Relaxed surfaces of ScAsS4Ca4 (I4/mmm)

Miller indices refer to the conventional cell with roughly a = 4.0 Å, c = 28.4 Å. A slab's termination, or an adsorbate's site, needn't be the most stable one. Unless it was free, the lattice is the bulk crystal's, which may come from another functional.

A (001) slab (1 As, 4 Ca, 4 S and 1 Sc atoms), relaxed in r2SCAN with the first 2 atoms held:
10
Lattice="3.9812 0 0 0 3.9812 0 0 0 26.4132" pbc="T T F"
S 1.991 1.991 13.119
Ca 0 0 13.205
Ca 0 0 7.564
S 1.991 1.991 7.589
Sc 1.991 1.991 10.344
As 0 0 10.363
S 0 0 16.035
Ca 1.991 1.991 16.033
Ca 0 0 18.824
S 1.991 1.991 18.911

A (001) slab (1 As, 4 Ca, 4 S and 1 Sc atoms), relaxed in r2SCAN:
10
Lattice="3.9812 0 0 0 3.9812 0 0 0 26.3941" pbc="T T F"
S 0 0 7.489
Ca 1.991 1.991 7.624
Ca 0 0 10.34
S 1.991 1.991 10.446
As 0 0 13.197
Sc 1.991 1.991 13.197
S 1.991 1.991 15.948
Ca 0 0 16.054
Ca 1.991 1.991 18.77
S 0 0 18.905

A (110) slab (4 As, 16 Ca, 16 S and 4 Sc atoms), relaxed in r2SCAN:
40
Lattice="5.6302 0 0 -2.8151 14.2004 0 0 0 23.4654" pbc="T T F"
S 2.815 5.69 7.432
S 0 8.51 7.432
S 0 2.716 7.455
Ca 2.815 2.842 7.538
Ca 0 5.65 7.526
Ca 2.815 8.551 7.526
Ca 0 11.358 7.538
S 2.815 11.485 7.455
As 2.815 0 7.591
Sc 0 0 7.799
Sc 2.815 0 10.301
S 2.815 2.783 10.333
Ca 0 2.869 10.307
S 0 5.692 10.315
Ca 2.815 5.659 10.286
Ca 0 8.541 10.286
S 2.815 8.508 10.315
Ca 2.815 11.332 10.307
S 0 11.417 10.333
As 0 0 10.403
As 2.815 0 13.062
S 0 2.783 13.132
S 2.815 11.417 13.132
Sc 0 0 13.164
Ca 2.815 2.869 13.159
Ca 0 5.659 13.18
S 2.815 5.692 13.151
S 0 8.508 13.151
Ca 2.815 8.541 13.18
Ca 0 11.332 13.159
Sc 2.815 0 15.667
As 0 0 15.874
Ca 0 2.842 15.927
Ca 2.815 5.65 15.939
Ca 0 8.551 15.939
Ca 2.815 11.358 15.927
S 2.815 2.716 16.01
S 0 5.69 16.033
S 2.815 8.51 16.033
S 0 11.485 16.01

A (112) slab (4 As, 16 Ca, 16 S and 4 Sc atoms), relaxed in r2SCAN with the first 16 atoms held:
40
Lattice="5.6302 0 0 0 14.4768 0 0 0 25.5197" pbc="T T F"
Sc 0 13.382 10.825
As 2.815 13.382 10.825
S 0 1.614 11.362
Ca 2.815 1.698 11.379
Ca 0 4.452 11.925
S 2.815 4.484 11.931
S 0 7.256 12.481
Ca 2.815 7.288 12.487
Ca 0 10.041 13.033
S 2.815 10.126 13.05
As 0 12.834 13.586
Sc 2.815 12.834 13.586
S 2.815 1.066 14.123
Ca 0 1.151 14.14
S 0 3.936 14.692
Ca 2.815 3.904 14.686
S 2.815 11.533 7.417
Ca 0 11.406 7.516
As 0 14.035 8.182
Sc 2.815 13.962 8.302
S 2.815 2.199 8.542
Ca 0 2.303 8.656
S 0 5.047 9.116
Ca 2.815 4.981 9.191
S 2.815 7.755 9.674
Ca 0 7.736 9.794
Ca 2.815 10.543 10.105
S 0 10.604 10.179
S 2.815 6.736 15.364
Ca 0 6.787 15.452
Ca 2.815 9.562 15.736
S 0 9.652 15.863
Sc 0 12.324 16.114
As 2.815 12.292 16.272
S 0 0.413 16.928
Ca 2.815 0.541 16.862
Ca 0 3.251 17.402
S 2.815 3.231 17.479
Ca 2.815 5.85 18.003
S 0 5.927 18.126
